Relaxed structures from a DFT study of the reaction C5H5* + H* → CpH (ligand's removal by adsorbed hydrogen; following CpH → C5H5* + H*) on bare Rh(111)

They can include metastable forms and reference structures, such as a clean host or a free molecule. Learned potentials proposed many of the starting structures, and made any amorphous part.

A slab (C5H6Rh64, net moment 1.3 μB), relaxed in r2SCAN+rVV10 with the first 32 atoms held:
75
Lattice="10.7142 0 0 -5.3571 9.2788 0 0 0 22.5" pbc="T T F"
Rh 0 1.546 6
Rh 2.679 1.546 6
Rh 5.357 1.546 6
Rh 8.036 1.546 6
Rh -1.339 3.866 6
Rh 1.339 3.866 6
Rh 4.018 3.866 6
Rh 6.696 3.866 6
Rh -2.679 6.186 6
Rh 0 6.186 6
Rh 2.679 6.186 6
Rh 5.357 6.186 6
Rh -4.018 8.506 6
Rh -1.339 8.506 6
Rh 1.339 8.506 6
Rh 4.018 8.506 6
Rh 1.339 0.773 8.187
Rh 4.018 0.773 8.187
Rh 6.696 0.773 8.187
Rh 9.375 0.773 8.187
Rh 0 3.093 8.187
Rh 2.679 3.093 8.187
Rh 5.357 3.093 8.187
Rh 8.036 3.093 8.187
Rh -1.339 5.413 8.187
Rh 1.339 5.413 8.187
Rh 4.018 5.413 8.187
Rh 6.696 5.413 8.187
Rh -2.679 7.732 8.187
Rh 0 7.732 8.187
Rh 2.679 7.732 8.187
Rh 5.357 7.732 8.187
Rh -0.001 0.001 10.339
Rh 2.681 0.013 10.343
Rh 5.357 0.002 10.343
Rh -1.335 2.322 10.333
Rh 1.349 2.333 10.35
Rh 6.69 2.322 10.333
Rh 0.014 4.636 10.344
Rh 8.034 4.636 10.339
Rh -1.328 6.954 10.338
Rh 6.685 6.953 10.342
Rh 2.678 9.274 10.332
Rh 4.016 2.337 10.363
Rh 2.679 4.639 10.353
Rh 5.338 4.633 10.355
Rh 4.004 6.946 10.352
Rh 1.352 6.95 10.353
Rh -0.01 1.54 12.492
Rh 2.655 1.525 12.503
Rh 8.04 1.547 12.491
Rh 5.397 1.553 12.52
Rh -1.349 3.861 12.492
Rh 6.712 3.858 12.488
Rh -2.679 6.184 12.493
Rh -0.025 6.202 12.479
Rh 5.385 6.202 12.478
Rh -4.028 8.498 12.497
Rh -1.341 8.47 12.519
Rh 1.352 8.52 12.491
Rh 4.02 8.525 12.488
Rh 1.32 3.859 12.569
Rh 4.03 3.872 12.673
Rh 2.671 6.21 12.658
H 4.045 0.733 13.471
C 1.796 4.155 14.603
C 3.157 3.596 14.672
C 4.104 4.667 14.699
C 1.958 5.618 14.653
C 3.354 5.935 14.69
H 3.356 2.598 15.039
H 1.174 6.279 15.002
H 0.979 3.676 15.137
H 5.11 4.589 15.094
H 3.767 6.857 15.082

A slab (C5H6Rh64, net moment 1.3 μB), relaxed in r2SCAN+rVV10 with the first 32 atoms held:
75
Lattice="10.7142 0 0 -5.3571 9.2788 0 0 0 22.5" pbc="T T F"
Rh 0 1.546 6
Rh 2.679 1.546 6
Rh 5.357 1.546 6
Rh 8.036 1.546 6
Rh -1.339 3.866 6
Rh 1.339 3.866 6
Rh 4.018 3.866 6
Rh 6.696 3.866 6
Rh -2.679 6.186 6
Rh 0 6.186 6
Rh 2.679 6.186 6
Rh 5.357 6.186 6
Rh -4.018 8.506 6
Rh -1.339 8.506 6
Rh 1.339 8.506 6
Rh 4.018 8.506 6
Rh 1.339 0.773 8.187
Rh 4.018 0.773 8.187
Rh 6.696 0.773 8.187
Rh 9.375 0.773 8.187
Rh 0 3.093 8.187
Rh 2.679 3.093 8.187
Rh 5.357 3.093 8.187
Rh 8.036 3.093 8.187
Rh -1.339 5.413 8.187
Rh 1.339 5.413 8.187
Rh 4.018 5.413 8.187
Rh 6.696 5.413 8.187
Rh -2.679 7.732 8.187
Rh 0 7.732 8.187
Rh 2.679 7.732 8.187
Rh 5.357 7.732 8.187
Rh -0.002 0.002 10.331
Rh 2.685 0.004 10.34
Rh 1.339 2.318 10.333
Rh 9.359 2.316 10.348
Rh -0.013 4.632 10.341
Rh 2.691 4.633 10.338
Rh 8.025 4.627 10.348
Rh -1.341 6.959 10.333
Rh 1.34 6.973 10.338
Rh 4.019 6.96 10.335
Rh 6.697 6.956 10.331
Rh 5.36 0.017 10.356
Rh 8.03 0.021 10.358
Rh 4.034 2.314 10.355
Rh 6.692 2.317 10.363
Rh 5.372 4.625 10.357
Rh 0.019 1.536 12.482
Rh 2.638 1.561 12.511
Rh -1.307 3.885 12.478
Rh 1.344 3.871 12.49
Rh 3.995 3.898 12.485
Rh -2.678 6.208 12.482
Rh 0.006 6.188 12.49
Rh 2.677 6.185 12.493
Rh 5.355 6.204 12.49
Rh -4.03 8.498 12.494
Rh -1.347 8.464 12.512
Rh 1.355 8.47 12.486
Rh 4.032 8.494 12.49
Rh 5.364 1.55 12.652
Rh 8.061 1.532 12.656
Rh 6.696 3.896 12.656
H 3.943 0.728 13.46
C 7.303 1.311 14.682
C 5.945 1.885 14.662
C 8.259 2.376 14.661
C 6.12 3.347 14.681
C 7.519 3.65 14.661
H 9.276 2.296 15.025
H 7.954 4.573 15.025
H 7.507 0.318 15.062
H 5.358 4.018 15.059
H 5.165 1.432 15.266

A slab (C5H6Rh64, net moment 1.3 μB), relaxed in r2SCAN+rVV10 with the first 32 atoms held:
75
Lattice="10.7142 0 0 -5.3571 9.2788 0 0 0 22.5" pbc="T T F"
Rh 0 1.546 6
Rh 2.679 1.546 6
Rh 5.357 1.546 6
Rh 8.036 1.546 6
Rh -1.339 3.866 6
Rh 1.339 3.866 6
Rh 4.018 3.866 6
Rh 6.696 3.866 6
Rh -2.679 6.186 6
Rh 0 6.186 6
Rh 2.679 6.186 6
Rh 5.357 6.186 6
Rh -4.018 8.506 6
Rh -1.339 8.506 6
Rh 1.339 8.506 6
Rh 4.018 8.506 6
Rh 1.339 0.773 8.187
Rh 4.018 0.773 8.187
Rh 6.696 0.773 8.187
Rh 9.375 0.773 8.187
Rh 0 3.093 8.187
Rh 2.679 3.093 8.187
Rh 5.357 3.093 8.187
Rh 8.036 3.093 8.187
Rh -1.339 5.413 8.187
Rh 1.339 5.413 8.187
Rh 4.018 5.413 8.187
Rh 6.696 5.413 8.187
Rh -2.679 7.732 8.187
Rh 0 7.732 8.187
Rh 2.679 7.732 8.187
Rh 5.357 7.732 8.187
Rh -0.001 0.001 10.339
Rh 2.681 0.013 10.344
Rh 5.357 0.002 10.344
Rh -1.335 2.322 10.333
Rh 1.349 2.333 10.35
Rh 6.69 2.322 10.333
Rh 0.014 4.636 10.344
Rh 8.034 4.636 10.339
Rh -1.329 6.954 10.339
Rh 6.685 6.953 10.342
Rh 2.678 9.274 10.332
Rh 4.016 2.337 10.362
Rh 2.679 4.639 10.353
Rh 5.338 4.632 10.355
Rh 4.004 6.946 10.352
Rh 1.352 6.951 10.353
Rh -0.01 1.54 12.492
Rh 2.656 1.525 12.504
Rh 8.04 1.547 12.491
Rh 5.397 1.553 12.52
Rh -1.35 3.862 12.492
Rh 6.712 3.858 12.489
Rh -2.679 6.184 12.493
Rh -0.025 6.202 12.479
Rh 5.385 6.202 12.478
Rh -4.028 8.499 12.497
Rh -1.341 8.47 12.519
Rh 1.352 8.52 12.491
Rh 4.02 8.525 12.488
Rh 1.32 3.859 12.568
Rh 4.03 3.872 12.672
Rh 2.672 6.21 12.658
H 4.041 0.734 13.471
C 1.792 4.155 14.603
C 3.15 3.594 14.673
C 4.101 4.662 14.698
C 1.957 5.617 14.653
C 3.353 5.931 14.69
H 3.348 2.595 15.038
H 1.174 6.281 15.001
H 0.972 3.677 15.135
H 5.105 4.581 15.095
H 3.768 6.852 15.083

A slab (C5H6Rh64, net moment 1.2 μB), relaxed in r2SCAN+rVV10 with the first 32 atoms held:
75
Lattice="10.7142 0 0 -5.3571 9.2788 0 0 0 22.5" pbc="T T F"
Rh 0 1.546 6
Rh 2.679 1.546 6
Rh 5.357 1.546 6
Rh 8.036 1.546 6
Rh -1.339 3.866 6
Rh 1.339 3.866 6
Rh 4.018 3.866 6
Rh 6.696 3.866 6
Rh -2.679 6.186 6
Rh 0 6.186 6
Rh 2.679 6.186 6
Rh 5.357 6.186 6
Rh -4.018 8.506 6
Rh -1.339 8.506 6
Rh 1.339 8.506 6
Rh 4.018 8.506 6
Rh 1.339 0.773 8.187
Rh 4.018 0.773 8.187
Rh 6.696 0.773 8.187
Rh 9.375 0.773 8.187
Rh 0 3.093 8.187
Rh 2.679 3.093 8.187
Rh 5.357 3.093 8.187
Rh 8.036 3.093 8.187
Rh -1.339 5.413 8.187
Rh 1.339 5.413 8.187
Rh 4.018 5.413 8.187
Rh 6.696 5.413 8.187
Rh -2.679 7.732 8.187
Rh 0 7.732 8.187
Rh 2.679 7.732 8.187
Rh 5.357 7.732 8.187
Rh 0 0.001 10.338
Rh 2.68 0.013 10.345
Rh 5.358 0.001 10.345
Rh -1.336 2.323 10.332
Rh 6.69 2.32 10.335
Rh -2.677 4.636 10.338
Rh 5.342 4.636 10.345
Rh -1.328 6.955 10.343
Rh 6.685 6.954 10.34
Rh 2.676 9.273 10.333
Rh 1.345 2.337 10.359
Rh 4.013 2.332 10.352
Rh 0.017 4.633 10.353
Rh 2.679 4.639 10.352
Rh 1.352 6.947 10.353
Rh 4.003 6.949 10.354
Rh -0.02 1.537 12.491
Rh 2.649 1.524 12.505
Rh 8.035 1.547 12.491
Rh 5.389 1.555 12.521
Rh -1.359 3.857 12.489
Rh 6.704 3.863 12.491
Rh -2.685 6.184 12.493
Rh -0.028 6.199 12.477
Rh 5.381 6.204 12.482
Rh -4.03 8.496 12.497
Rh -1.343 8.474 12.521
Rh 1.35 8.518 12.491
Rh 4.017 8.523 12.49
Rh 4.032 3.87 12.566
Rh 1.32 3.858 12.66
Rh 2.683 6.207 12.664
H 4.032 0.751 13.482
C 3.549 4.138 14.599
C 2.192 3.568 14.657
C 1.237 4.633 14.69
C 3.376 5.599 14.661
C 1.978 5.906 14.692
H 1.998 2.564 15.016
H 4.154 6.263 15.018
H 4.368 3.658 15.128
H 0.231 4.546 15.084
H 1.557 6.823 15.085
